Relaxed structures from a DFT study of Si substituting for Al at the Σ3 (112)[1-10] symmetric tilt grain boundary in CsCl-type RuAl

They can include metastable forms and reference structures, such as a clean host or a free molecule. Learned potentials proposed many of the starting structures, and made any amorphous part.

A periodic cell (Al87Ru88Si), relaxed in r2SCAN with the first 24 atoms held:
176
Lattice="8.4373 5.1668 0 -8.4373 5.1668 0 0 0 27.0687" pbc="T T T"
Al 1.055 0.953 0
Ru -3.164 3.517 0
Ru 1.055 3.517 0
Ru 5.273 3.517 0
Al -3.164 6.119 0
Al 1.055 6.119 0
Al 5.273 6.119 0
Ru 1.055 8.684 0
Ru -5.273 5.135 1.256
Ru -1.054 5.135 1.256
Ru 3.164 5.135 1.256
Ru 7.382 5.135 1.256
Al -1.054 2.572 1.362
Al 3.164 2.572 1.362
Al -1.055 7.739 1.362
Al 3.164 7.739 1.362
Al -1.054 2.572 25.707
Al 3.164 2.572 25.707
Al -1.055 7.739 25.707
Al 3.164 7.739 25.707
Ru -5.273 5.135 25.813
Ru -1.054 5.135 25.813
Ru 3.164 5.135 25.813
Ru 7.382 5.135 25.813
Ru 1.054 1.681 2.457
Al -3.165 4.27 2.519
Al 1.053 4.269 2.519
Al 5.272 4.269 2.518
Ru -3.165 6.847 2.457
Ru 1.053 6.847 2.457
Ru 5.272 6.848 2.457
Al 1.053 9.436 2.518
Al -1.057 0.878 3.747
Ru -5.275 3.456 3.738
Ru -1.056 3.456 3.742
Ru 3.163 3.456 3.738
Al -5.274 6.045 3.748
Al -1.056 6.044 3.745
Al 3.162 6.045 3.748
Ru -1.056 8.622 3.739
Al -3.167 2.574 4.921
Al 1.055 2.574 4.921
Ru -7.384 5.165 4.932
Ru -3.163 5.166 4.935
Ru 1.053 5.166 4.935
Ru 5.273 5.165 4.932
Al -3.165 7.741 4.923
Al 1.053 7.741 4.923
Ru -1.056 1.746 6.17
Al -5.272 4.33 6.17
Al -1.055 4.332 6.183
Al 3.162 4.33 6.17
Ru -5.272 6.911 6.172
Ru -1.056 6.906 6.17
Ru 3.161 6.911 6.172
Al -1.055 9.494 6.173
Al 1.052 0.857 7.365
Ru -3.163 3.441 7.364
Ru 1.054 3.441 7.364
Ru 5.269 3.439 7.369
Al -3.16 6.023 7.376
Al 1.05 6.023 7.375
Al 5.275 6.023 7.365
Ru 1.059 8.606 7.369
Al -1.054 2.615 8.616
Al 3.172 2.606 8.617
Ru -5.277 5.189 8.603
Ru 3.167 5.189 8.603
Ru 7.382 5.188 8.609
Al -1.055 7.795 8.584
Al 3.156 7.773 8.617
Ru -1.055 5.199 8.655
Ru 1.053 1.727 9.8
Al -3.191 4.288 9.771
Al 1.084 4.288 9.771
Al 5.279 4.301 9.792
Ru -3.12 6.881 9.824
Ru 1.011 6.882 9.824
Ru 5.275 6.894 9.8
Al 1.051 9.468 9.792
Al -1.054 0.912 11.014
Al -5.261 6.076 11.014
Si -1.054 6.095 11.001
Al 3.152 6.076 11.014
Ru -5.273 3.497 11.074
Ru 3.165 3.497 11.074
Ru -1.054 3.559 11.071
Ru -1.054 8.614 11.075
Al -3.159 2.624 12.171
Al 1.049 2.624 12.171
Ru -3.103 5.238 12.232
Ru 0.991 5.239 12.231
Al -3.185 7.805 12.192
Al 1.076 7.806 12.192
Ru -7.385 5.222 12.27
Ru 5.273 5.222 12.271
Ru -1.057 1.656 13.522
Al -5.25 4.234 13.519
Al 3.134 4.234 13.519
Ru -5.271 6.826 13.523
Ru -1.057 6.809 13.482
Ru 3.157 6.826 13.523
Al -1.058 9.386 13.521
Al -1.057 4.204 13.566
Ru -7.381 5.184 14.787
Ru -3.163 5.191 14.781
Ru 1.048 5.191 14.781
Ru 5.265 5.184 14.788
Al -3.165 2.583 14.891
Al 1.056 2.584 14.891
Al -3.164 7.747 14.896
Al 1.055 7.747 14.895
Al -1.056 0.889 16.038
Ru -5.274 3.484 15.981
Ru -1.054 3.474 15.997
Ru 3.167 3.484 15.981
Al -5.271 6.061 16.041
Al -1.056 6.057 16.029
Al 3.159 6.061 16.041
Ru -1.054 8.645 15.976
Ru 1.054 1.706 17.266
Al -3.164 4.286 17.269
Al 1.058 4.286 17.268
Al 5.276 4.283 17.276
Ru -3.162 6.873 17.267
Ru 1.05 6.872 17.267
Ru 5.272 6.873 17.266
Al 1.056 9.449 17.275
Al 3.164 2.591 18.447
Al -1.056 7.759 18.449
Al 3.161 7.758 18.447
Al -1.056 2.589 18.454
Ru -5.272 5.167 18.459
Ru -1.054 5.168 18.457
Ru 3.164 5.168 18.459
Ru 7.383 5.166 18.458
Al 1.055 0.839 19.7
Ru -3.166 3.424 19.696
Ru 1.054 3.424 19.696
Ru 5.272 3.424 19.698
Al -3.163 6.006 19.7
Al 1.055 6.006 19.7
Al 5.274 6.006 19.7
Ru 1.053 8.591 19.698
Ru -1.055 1.731 20.897
Al -5.275 4.317 20.894
Al -1.057 4.316 20.893
Al 3.162 4.316 20.894
Ru -5.273 6.898 20.895
Ru -1.054 6.899 20.896
Ru 3.164 6.899 20.896
Al -1.057 9.483 20.894
Al -3.164 2.564 22.144
Al 1.055 2.564 22.144
Ru -7.384 5.155 22.135
Ru -3.166 5.155 22.135
Ru 1.053 5.155 22.134
Ru 5.271 5.155 22.135
Al -3.164 7.731 22.145
Al 1.055 7.731 22.145
Al -1.058 0.87 23.322
Ru -5.274 3.448 23.329
Ru -1.055 3.448 23.328
Ru 3.163 3.448 23.329
Al -5.276 6.037 23.321
Al -1.058 6.037 23.321
Al 3.161 6.037 23.321
Ru -1.055 8.615 23.329
Ru 1.053 1.675 24.612
Al -3.164 4.264 24.55
Al 1.054 4.264 24.55
Al 5.273 4.264 24.55
Ru -3.166 6.842 24.613
Ru 1.053 6.842 24.613
Ru 5.271 6.842 24.612
Al 1.054 9.431 24.55

A periodic cell (Al87Ru88Si), relaxed in r2SCAN with the first 24 atoms held:
176
Lattice="8.4373 5.1668 0 -8.4373 5.1668 0 0 0 27.0687" pbc="T T T"
Al 1.055 0.953 0
Ru -3.164 3.517 0
Ru 1.055 3.517 0
Ru 5.273 3.517 0
Al -3.164 6.119 0
Al 1.055 6.119 0
Al 5.273 6.119 0
Ru 1.055 8.684 0
Ru -5.273 5.135 1.256
Ru -1.054 5.135 1.256
Ru 3.164 5.135 1.256
Ru 7.382 5.135 1.256
Al -1.054 2.572 1.362
Al 3.164 2.572 1.362
Al -1.055 7.739 1.362
Al 3.164 7.739 1.362
Al -1.054 2.572 25.707
Al 3.164 2.572 25.707
Al -1.055 7.739 25.707
Al 3.164 7.739 25.707
Ru -5.273 5.135 25.813
Ru -1.054 5.135 25.813
Ru 3.164 5.135 25.813
Ru 7.382 5.135 25.813
Ru 1.053 1.676 2.457
Al -3.165 4.264 2.518
Al 1.053 4.265 2.518
Al 5.272 4.265 2.518
Ru -3.165 6.843 2.456
Ru 1.053 6.843 2.457
Ru 5.272 6.843 2.457
Al 1.053 9.431 2.517
Al -1.057 0.871 3.747
Ru -5.275 3.449 3.74
Ru -1.056 3.449 3.74
Ru 3.162 3.449 3.739
Al -5.275 6.038 3.747
Al -1.056 6.038 3.747
Al 3.163 6.038 3.747
Ru -1.056 8.616 3.739
Al -3.165 2.564 4.925
Al 1.054 2.565 4.924
Ru -7.383 5.155 4.932
Ru -3.164 5.155 4.934
Ru 1.054 5.155 4.932
Ru 5.273 5.156 4.933
Al -3.165 7.73 4.918
Al 1.053 7.732 4.923
Ru -1.055 1.73 6.172
Al -5.274 4.314 6.171
Al -1.055 4.314 6.172
Al 3.163 4.316 6.173
Ru -5.273 6.898 6.172
Ru -1.057 6.898 6.171
Ru 3.162 6.897 6.172
Al -1.054 9.483 6.173
Al 1.057 0.84 7.365
Ru -3.164 3.424 7.372
Ru 1.056 3.424 7.37
Ru 5.274 3.419 7.361
Al -3.164 6.005 7.369
Al 1.052 6.006 7.366
Al 5.273 6.006 7.37
Ru 1.054 8.59 7.37
Al -1.057 2.59 8.618
Al 3.167 2.59 8.62
Ru -5.271 5.166 8.603
Ru -1.057 5.166 8.603
Ru 3.159 5.166 8.608
Ru 7.388 5.166 8.608
Al -1.056 7.757 8.62
Al 3.167 7.757 8.617
Ru 1.054 1.708 9.799
Al -3.163 4.289 9.798
Al 1.063 4.281 9.797
Al 5.274 4.301 9.751
Ru -3.164 6.889 9.832
Ru 1.057 6.875 9.799
Ru 5.274 6.874 9.809
Al 1.048 9.448 9.797
Al -1.058 0.882 11.028
Al -5.294 6.039 11.005
Al -1.033 6.039 11.005
Al 3.169 6.049 11.029
Ru -5.271 3.475 11.082
Ru -1.055 3.476 11.082
Ru 3.216 3.46 11.107
Ru -1.105 8.628 11.107
Si -3.163 7.724 12.128
Al -3.164 2.573 12.185
Al 1.062 2.588 12.17
Al 1.047 7.755 12.171
Ru 5.272 5.108 12.275
Ru -7.386 5.188 12.272
Ru -3.165 5.245 12.259
Ru 1.056 5.188 12.272
Ru -1.059 1.669 13.536
Al -5.259 4.241 13.528
Al -1.074 4.241 13.528
Ru -5.229 6.849 13.505
Ru -1.103 6.849 13.505
Ru 3.163 6.835 13.536
Al 3.139 4.249 13.556
Al -1.035 9.416 13.556
Ru -7.368 5.216 14.796
Ru -3.167 5.214 14.804
Ru 1.034 5.216 14.797
Ru 5.27 5.231 14.791
Al -3.164 2.62 14.9
Al 1.061 2.608 14.887
Al -3.164 7.799 14.857
Al 1.048 7.775 14.888
Ru -5.277 3.503 15.987
Ru -1.049 3.503 15.987
Ru 3.168 3.501 15.985
Al -5.271 6.085 16.039
Al -1.06 6.085 16.039
Ru -1.057 8.668 15.985
Al -1.049 0.914 16.051
Al 3.155 6.081 16.051
Ru 1.057 1.73 17.269
Al -3.162 4.306 17.278
Al 1.06 4.307 17.276
Al 5.275 4.309 17.271
Ru -3.165 6.901 17.259
Ru 1.05 6.897 17.27
Ru 5.272 6.895 17.271
Al 1.053 9.474 17.276
Al -1.055 2.611 18.453
Al 3.165 2.61 18.452
Ru -5.273 5.186 18.46
Ru -1.054 5.187 18.46
Ru 3.165 5.186 18.463
Ru 7.383 5.186 18.463
Al -1.059 7.777 18.452
Al 3.161 7.777 18.453
Al 1.055 0.855 19.702
Ru -3.166 3.441 19.7
Ru 1.054 3.44 19.7
Ru 5.271 3.441 19.698
Al -3.163 6.024 19.696
Al 1.055 6.022 19.702
Al 5.274 6.023 19.703
Ru 1.052 8.607 19.7
Ru -1.055 1.745 20.898
Al -5.276 4.329 20.895
Al -1.056 4.33 20.895
Al 3.162 4.329 20.897
Ru -5.273 6.911 20.897
Ru -1.055 6.911 20.898
Ru 3.164 6.911 20.898
Al -1.057 9.496 20.897
Al -3.164 2.574 22.146
Al 1.055 2.574 22.146
Ru -7.385 5.165 22.136
Ru -3.166 5.165 22.134
Ru 1.052 5.165 22.137
Ru 5.271 5.165 22.137
Al -3.164 7.741 22.145
Al 1.054 7.741 22.146
Al -1.058 0.878 23.322
Ru -5.274 3.455 23.33
Ru -1.055 3.455 23.33
Ru 3.163 3.455 23.33
Al -5.276 6.044 23.322
Al -1.058 6.044 23.322
Al 3.161 6.044 23.322
Ru -1.055 8.621 23.33
Ru 1.053 1.679 24.613
Al -3.164 4.269 24.55
Al 1.054 4.268 24.551
Al 5.273 4.268 24.551
Ru -3.166 6.846 24.613
Ru 1.053 6.846 24.613
Ru 5.272 6.846 24.613
Al 1.054 9.435 24.551

A periodic cell (Al87Ru88Si), relaxed in r2SCAN with the first 24 atoms held:
176
Lattice="8.4373 5.1668 0 -8.4373 5.1668 0 0 0 27.0687" pbc="T T T"
Al 1.055 0.953 0
Ru -3.164 3.517 0
Ru 1.055 3.517 0
Ru 5.273 3.517 0
Al -3.164 6.119 0
Al 1.055 6.119 0
Al 5.273 6.119 0
Ru 1.055 8.684 0
Ru -5.273 5.135 1.256
Ru -1.054 5.135 1.256
Ru 3.164 5.135 1.256
Ru 7.382 5.135 1.256
Al -1.054 2.572 1.362
Al 3.164 2.572 1.362
Al -1.055 7.739 1.362
Al 3.164 7.739 1.362
Al -1.054 2.572 25.707
Al 3.164 2.572 25.707
Al -1.055 7.739 25.707
Al 3.164 7.739 25.707
Ru -5.273 5.135 25.813
Ru -1.054 5.135 25.813
Ru 3.164 5.135 25.813
Ru 7.382 5.135 25.813
Ru 1.053 1.678 2.457
Al -3.165 4.266 2.518
Al 1.054 4.267 2.518
Al 5.272 4.266 2.518
Ru -3.165 6.845 2.457
Ru 1.053 6.845 2.457
Ru 5.272 6.845 2.457
Al 1.053 9.433 2.518
Al -1.056 0.874 3.747
Ru -5.275 3.452 3.739
Ru -1.056 3.452 3.739
Ru 3.163 3.451 3.739
Al -5.275 6.041 3.746
Al -1.056 6.041 3.748
Al 3.162 6.041 3.746
Ru -1.056 8.618 3.74
Al -3.165 2.568 4.922
Al 1.053 2.568 4.922
Ru -7.383 5.159 4.932
Ru -3.165 5.16 4.933
Ru 1.054 5.16 4.933
Ru 5.273 5.159 4.932
Al -3.166 7.736 4.923
Al 1.053 7.736 4.923
Ru -1.056 1.737 6.171
Al -5.275 4.321 6.173
Al -1.055 4.322 6.174
Al 3.165 4.321 6.173
Ru -5.275 6.903 6.17
Ru -1.056 6.904 6.174
Ru 3.164 6.903 6.17
Al -1.055 9.489 6.172
Al 1.054 0.845 7.365
Ru -3.164 3.43 7.366
Ru 1.055 3.43 7.366
Ru 5.276 3.43 7.37
Al -3.165 6.012 7.367
Al 1.054 6.013 7.367
Al 5.274 6.011 7.365
Ru 1.053 8.597 7.37
Al -1.054 2.599 8.614
Al 3.167 2.599 8.614
Ru -5.274 5.174 8.605
Ru -1.055 5.178 8.609
Ru 3.164 5.174 8.605
Ru 7.383 5.169 8.607
Al -1.054 7.768 8.628
Al 3.162 7.766 8.614
Ru 1.058 1.715 9.795
Al -3.161 4.292 9.788
Al 1.054 4.293 9.788
Al 5.277 4.29 9.794
Ru -3.162 6.882 9.802
Ru 1.054 6.882 9.802
Ru 5.271 6.881 9.795
Al 1.053 9.456 9.794
Al -1.054 0.924 10.995
Al -5.281 6.063 11.022
Al -1.054 6.075 11.031
Al 3.173 6.064 11.022
Ru -5.267 3.49 11.078
Ru -1.054 3.495 11.085
Ru 3.159 3.49 11.078
Ru -1.054 8.673 11.146
Al -3.16 2.585 12.174
Al 1.05 2.585 12.174
Al -3.192 7.745 12.174
Al 1.083 7.745 12.174
Ru -7.418 5.181 12.274
Ru -3.165 5.192 12.277
Ru 1.054 5.192 12.278
Ru 5.306 5.181 12.274
Ru -1.057 1.618 13.534
Al -5.293 4.229 13.533
Al -1.057 4.244 13.533
Al 3.18 4.229 13.533
Ru -5.291 6.823 13.534
Ru 3.177 6.823 13.534
Ru -1.057 6.92 13.534
Si -1.058 9.434 13.533
Ru -7.419 5.186 14.792
Ru -3.167 5.197 14.789
Ru 1.053 5.197 14.789
Ru 5.305 5.186 14.792
Al -3.159 2.59 14.892
Al 1.051 2.59 14.892
Al -3.192 7.75 14.893
Al 1.083 7.749 14.893
Ru -1.054 8.678 15.919
Ru -5.266 3.494 15.988
Ru -1.054 3.499 15.981
Ru 3.159 3.494 15.988
Al -5.283 6.067 16.046
Al -1.056 6.078 16.037
Al 3.171 6.067 16.046
Al -1.056 0.927 16.073
Ru 1.056 1.719 17.271
Al -3.16 4.297 17.279
Al 1.054 4.296 17.279
Al 5.278 4.294 17.273
Ru -3.164 6.887 17.264
Ru 1.053 6.887 17.264
Ru 5.27 6.886 17.271
Al 1.054 9.46 17.273
Al -1.056 7.771 18.439
Al -1.056 2.603 18.453
Al 3.165 2.602 18.453
Ru -5.273 5.178 18.462
Ru -1.054 5.182 18.458
Ru 3.165 5.178 18.462
Ru 7.383 5.173 18.46
Al 3.16 7.769 18.453
Al 1.055 0.847 19.702
Ru -3.166 3.432 19.701
Ru 1.054 3.432 19.701
Ru 5.274 3.432 19.697
Al -3.164 6.015 19.701
Al 1.056 6.014 19.701
Al 5.274 6.013 19.702
Ru 1.051 8.599 19.697
Ru -1.055 1.739 20.898
Al -5.277 4.323 20.895
Al -1.057 4.324 20.894
Al 3.164 4.322 20.895
Ru -5.274 6.905 20.898
Ru -1.054 6.906 20.894
Ru 3.165 6.904 20.898
Al -1.057 9.49 20.896
Al -3.164 2.569 22.147
Al 1.054 2.569 22.146
Ru -7.385 5.16 22.137
Ru -3.166 5.16 22.136
Ru 1.053 5.16 22.136
Ru 5.271 5.16 22.136
Al -3.164 7.736 22.145
Al 1.055 7.736 22.145
Al -1.058 0.875 23.322
Ru -5.274 3.452 23.33
Ru -1.055 3.452 23.33
Ru 3.163 3.452 23.33
Al -5.276 6.041 23.322
Al -1.058 6.042 23.32
Al 3.161 6.041 23.322
Ru -1.055 8.618 23.329
Ru 1.053 1.677 24.613
Al -3.164 4.266 24.551
Al 1.054 4.266 24.551
Al 5.273 4.266 24.55
Ru -3.165 6.844 24.613
Ru 1.053 6.844 24.613
Ru 5.272 6.844 24.613
Al 1.054 9.433 24.551

A slab (Al87Ru88Si, net moment 7.9 μB), relaxed in r2SCAN with the first 24 atoms held:
176
Lattice="8.4373 5.1668 0 -8.4373 5.1668 0 0 0 38.54" pbc="T T F"
Al -1.054 2.571 17.3
Al 3.165 2.571 17.3
Al -1.054 7.738 17.3
Al 3.165 7.738 17.3
Ru -5.272 5.135 17.399
Ru -1.054 5.135 17.399
Ru 3.165 5.136 17.399
Ru 7.383 5.135 17.399
Al 1.055 0.956 18.665
Ru -3.163 3.521 18.657
Ru 1.055 3.522 18.657
Ru 5.274 3.521 18.657
Al -3.163 6.123 18.665
Al 1.055 6.123 18.665
Al 5.274 6.123 18.665
Ru 1.055 8.688 18.657
Ru -5.272 5.139 19.915
Ru -1.054 5.139 19.915
Ru 3.165 5.139 19.915
Ru 7.383 5.139 19.915
Al -1.054 2.576 20.02
Al 3.165 2.576 20.02
Al -1.054 7.743 20.02
Al 3.165 7.743 20.02
Al -3.165 2.476 6.498
Al 1.054 2.477 6.499
Ru -7.38 5.082 6.528
Ru -3.161 5.081 6.529
Ru 1.057 5.082 6.528
Ru 5.276 5.081 6.529
Al -3.165 7.643 6.498
Al 1.054 7.644 6.499
Ru -5.274 3.548 7.521
Ru -1.056 3.548 7.521
Ru 3.164 3.548 7.521
Ru -1.056 8.715 7.521
Al -1.052 0.948 7.648
Al -5.271 6.114 7.648
Al -1.052 6.114 7.648
Al 3.166 6.114 7.648
Ru 1.056 1.722 8.864
Al -3.163 4.295 8.901
Al 1.055 4.294 8.9
Al 5.274 4.295 8.901
Ru -3.162 6.888 8.864
Ru 1.056 6.888 8.864
Ru 5.275 6.888 8.864
Al 1.056 9.461 8.9
Al -1.053 2.615 10.022
Al 3.166 2.615 10.022
Al -1.053 7.782 10.022
Al 3.166 7.782 10.022
Ru -5.273 5.185 10.065
Ru -1.054 5.185 10.065
Ru 3.165 5.185 10.065
Ru 7.384 5.185 10.065
Al 1.056 0.852 11.297
Ru -3.163 3.432 11.286
Ru 1.055 3.433 11.286
Ru 5.274 3.432 11.286
Al -3.163 6.019 11.297
Al 1.056 6.019 11.297
Al 5.275 6.019 11.297
Ru 1.055 8.599 11.286
Ru -1.053 1.729 12.478
Al -5.273 4.315 12.492
Al -1.054 4.315 12.492
Al 3.164 4.315 12.492
Ru -5.272 6.896 12.478
Ru -1.053 6.896 12.478
Ru 3.165 6.896 12.478
Al -1.054 9.481 12.492
Al -3.163 2.566 13.734
Al 1.056 2.566 13.734
Ru -7.383 5.157 13.729
Ru -3.164 5.157 13.728
Ru 1.054 5.157 13.729
Ru 5.273 5.157 13.728
Al -3.163 7.733 13.734
Al 1.056 7.733 13.734
Al -1.056 0.874 14.909
Ru -5.273 3.45 14.921
Ru -1.054 3.45 14.921
Ru 3.165 3.45 14.921
Al -5.275 6.041 14.908
Al -1.056 6.041 14.909
Al 3.162 6.041 14.908
Ru -1.054 8.617 14.921
Al -3.164 4.267 16.141
Al 1.054 4.267 16.141
Al 5.273 4.267 16.141
Al 1.055 9.434 16.141
Ru 1.054 1.68 16.205
Ru -3.165 6.847 16.205
Ru 1.054 6.847 16.205
Ru 5.272 6.847 16.205
Ru 1.054 1.69 21.119
Ru -3.165 6.856 21.119
Ru 1.054 6.856 21.118
Ru 5.272 6.856 21.12
Al -3.163 4.276 21.177
Al 1.053 4.277 21.177
Al 5.273 4.276 21.177
Al 1.054 9.444 21.177
Al -1.056 0.877 22.4
Ru -5.273 3.458 22.394
Ru -1.055 3.458 22.399
Ru 3.163 3.458 22.394
Al -5.274 6.044 22.401
Al -1.056 6.043 22.397
Al 3.162 6.044 22.401
Ru -1.055 8.624 22.395
Al -3.165 2.584 23.593
Al 1.056 2.584 23.593
Ru -7.383 5.173 23.594
Ru -3.162 5.171 23.595
Ru 1.053 5.171 23.595
Ru 5.273 5.172 23.594
Al -3.165 7.75 23.59
Al 1.056 7.75 23.59
Ru -1.054 1.738 24.823
Al -5.271 4.319 24.822
Al -1.054 4.322 24.837
Al 3.163 4.319 24.821
Ru -5.272 6.902 24.826
Ru -1.054 6.902 24.818
Ru 3.164 6.902 24.826
Al -1.054 9.487 24.825
Al 1.056 0.861 26.03
Ru 5.273 3.443 26.044
Al -3.158 6.026 26.029
Al 1.05 6.026 26.029
Al 5.275 6.027 26.03
Ru 1.057 8.61 26.044
Ru -3.164 3.442 26.053
Ru 1.057 3.443 26.053
Al -1.053 7.755 27.232
Al -1.053 2.594 27.252
Al 3.168 2.588 27.253
Ru -5.269 5.166 27.252
Ru -1.053 5.174 27.278
Ru 3.162 5.167 27.251
Ru 7.384 5.172 27.257
Al 3.162 7.755 27.254
Ru 1.056 1.738 28.467
Al -3.166 4.333 28.517
Al 1.06 4.333 28.517
Al 5.263 4.331 28.499
Ru -3.155 6.904 28.464
Ru 1.048 6.904 28.463
Ru 5.274 6.905 28.467
Al 1.069 9.498 28.499
Al -1.053 0.901 29.647
Al -5.274 6.016 29.64
Al 3.166 6.016 29.639
Ru -5.267 3.438 29.681
Ru 3.16 3.439 29.681
Ru -1.053 3.475 29.674
Al -1.054 6.061 29.704
Ru -1.054 8.656 29.653
Al -3.137 2.646 30.901
Al 1.032 2.646 30.901
Al -3.151 7.816 30.872
Al 1.045 7.816 30.871
Ru -7.403 5.228 30.994
Ru 5.294 5.228 30.993
Ru -3.178 5.258 31.005
Ru 1.069 5.258 31.006
Si -1.055 9.469 31.878
Ru -1.052 1.649 32.041
Al -5.283 4.213 32.032
Al 3.173 4.213 32.032
Al -1.055 4.296 32.018
Ru -5.27 6.816 32.008
Ru 3.164 6.816 32.008
Ru -1.053 7.01 32.058

A slab (Al87Ru88Si, net moment 8.9 μB), relaxed in r2SCAN with the first 24 atoms held:
176
Lattice="8.4373 5.1668 0 -8.4373 5.1668 0 0 0 38.54" pbc="T T F"
Al -1.054 2.571 17.3
Al 3.165 2.571 17.3
Al -1.054 7.738 17.3
Al 3.165 7.738 17.3
Ru -5.272 5.135 17.399
Ru -1.054 5.135 17.399
Ru 3.165 5.136 17.399
Ru 7.383 5.135 17.399
Al 1.055 0.956 18.665
Ru -3.163 3.521 18.657
Ru 1.055 3.522 18.657
Ru 5.274 3.521 18.657
Al -3.163 6.123 18.665
Al 1.055 6.123 18.665
Al 5.274 6.123 18.665
Ru 1.055 8.688 18.657
Ru -5.272 5.139 19.915
Ru -1.054 5.139 19.915
Ru 3.165 5.139 19.915
Ru 7.383 5.139 19.915
Al -1.054 2.576 20.02
Al 3.165 2.576 20.02
Al -1.054 7.743 20.02
Al 3.165 7.743 20.02
Al -3.165 2.477 6.499
Al 1.054 2.477 6.499
Ru -7.38 5.082 6.529
Ru -3.161 5.082 6.528
Ru 1.057 5.082 6.529
Ru 5.276 5.082 6.529
Al -3.165 7.643 6.499
Al 1.054 7.643 6.499
Ru -5.274 3.548 7.522
Ru -1.055 3.548 7.522
Ru 3.164 3.548 7.521
Ru -1.055 8.715 7.522
Al -1.052 0.948 7.648
Al -5.271 6.114 7.648
Al -1.052 6.114 7.648
Al 3.166 6.115 7.648
Ru 1.057 1.722 8.864
Al -3.163 4.294 8.9
Al 1.055 4.294 8.901
Al 5.274 4.294 8.901
Ru -3.162 6.888 8.864
Ru 1.056 6.888 8.864
Ru 5.275 6.888 8.864
Al 1.055 9.461 8.901
Al -1.053 2.615 10.022
Al 3.166 2.615 10.022
Al -1.053 7.782 10.022
Al 3.166 7.782 10.022
Ru -5.272 5.185 10.065
Ru -1.054 5.185 10.065
Ru 3.165 5.185 10.065
Ru 7.384 5.185 10.065
Al 1.056 0.852 11.297
Ru -3.163 3.432 11.286
Ru 1.055 3.432 11.286
Ru 5.274 3.432 11.286
Al -3.163 6.019 11.297
Al 1.056 6.019 11.297
Al 5.275 6.019 11.297
Ru 1.055 8.599 11.286
Ru -1.053 1.729 12.478
Al -5.273 4.315 12.492
Al -1.054 4.315 12.492
Al 3.164 4.315 12.492
Ru -5.272 6.896 12.478
Ru -1.054 6.896 12.478
Ru 3.165 6.896 12.478
Al -1.054 9.481 12.492
Al -3.163 2.566 13.734
Al 1.056 2.566 13.734
Ru -7.383 5.157 13.729
Ru -3.164 5.157 13.729
Ru 1.054 5.157 13.729
Ru 5.273 5.157 13.729
Al -3.163 7.733 13.734
Al 1.056 7.733 13.734
Al -1.056 0.874 14.909
Ru -5.273 3.45 14.921
Ru -1.054 3.45 14.921
Ru 3.165 3.45 14.921
Al -5.275 6.041 14.909
Al -1.056 6.041 14.909
Al 3.162 6.041 14.908
Ru -1.054 8.617 14.921
Al -3.164 4.267 16.141
Al 1.054 4.267 16.141
Al 5.273 4.267 16.141
Al 1.055 9.434 16.141
Ru 1.054 1.68 16.205
Ru -3.165 6.847 16.205
Ru 1.054 6.847 16.205
Ru 5.272 6.847 16.205
Ru 1.054 1.69 21.119
Ru -3.165 6.857 21.119
Ru 1.054 6.857 21.119
Ru 5.273 6.856 21.119
Al -3.165 4.277 21.178
Al 1.055 4.277 21.177
Al 5.273 4.277 21.177
Al 1.054 9.444 21.177
Al -1.056 0.877 22.402
Ru -5.274 3.458 22.395
Ru -1.054 3.457 22.394
Ru 3.164 3.458 22.396
Al -5.275 6.044 22.401
Al -1.056 6.043 22.398
Al 3.163 6.044 22.401
Ru -1.055 8.624 22.395
Al -3.163 2.582 23.589
Al 1.054 2.582 23.589
Ru -7.383 5.171 23.595
Ru -3.165 5.173 23.595
Ru 1.055 5.173 23.595
Ru 5.274 5.171 23.595
Al -3.163 7.75 23.593
Al 1.054 7.75 23.593
Ru -1.054 1.733 24.826
Al -5.272 4.321 24.826
Al -1.054 4.316 24.82
Al 3.163 4.321 24.826
Ru -5.272 6.903 24.823
Ru -1.054 6.896 24.822
Ru 3.165 6.903 24.823
Al -1.054 9.483 24.827
Al 1.055 0.861 26.032
Ru -3.159 3.444 26.041
Ru 1.052 3.444 26.041
Ru 5.269 3.442 26.05
Al -3.165 6.03 26.037
Al 1.059 6.03 26.037
Al 5.276 6.028 26.032
Ru 1.061 8.609 26.05
Al -1.053 7.776 27.221
Al -1.053 2.595 27.256
Al 3.167 2.589 27.251
Ru -5.274 5.175 27.259
Ru -1.053 5.184 27.272
Ru 3.168 5.175 27.259
Ru 7.384 5.167 27.262
Al 3.165 7.756 27.251
Ru 1.051 1.737 28.468
Al -3.172 4.32 28.478
Al 1.067 4.32 28.478
Al 5.28 4.33 28.513
Ru -3.126 6.893 28.49
Ru 1.02 6.893 28.49
Ru 5.28 6.903 28.468
Al 1.052 9.497 28.513
Si -1.053 6.009 29.545
Al -1.054 0.852 29.641
Ru -5.257 3.471 29.661
Ru -1.054 3.508 29.674
Ru 3.15 3.471 29.661
Al -5.266 6.046 29.653
Al 3.158 6.045 29.653
Ru -1.053 8.549 29.684
Al -3.15 2.669 30.879
Al 1.043 2.669 30.879
Al -3.241 7.867 30.905
Al 1.136 7.866 30.906
Ru -7.382 5.264 31.004
Ru -3.092 5.292 30.965
Ru 0.983 5.292 30.964
Ru 5.272 5.264 31.004
Ru -1.054 6.732 31.848
Ru -1.053 1.617 32.006
Al -5.217 4.256 32.016
Al 3.106 4.256 32.016
Ru -5.302 6.843 32.026
Ru 3.197 6.842 32.026
Al -1.055 9.339 32.024
Al -1.055 4.121 32.095
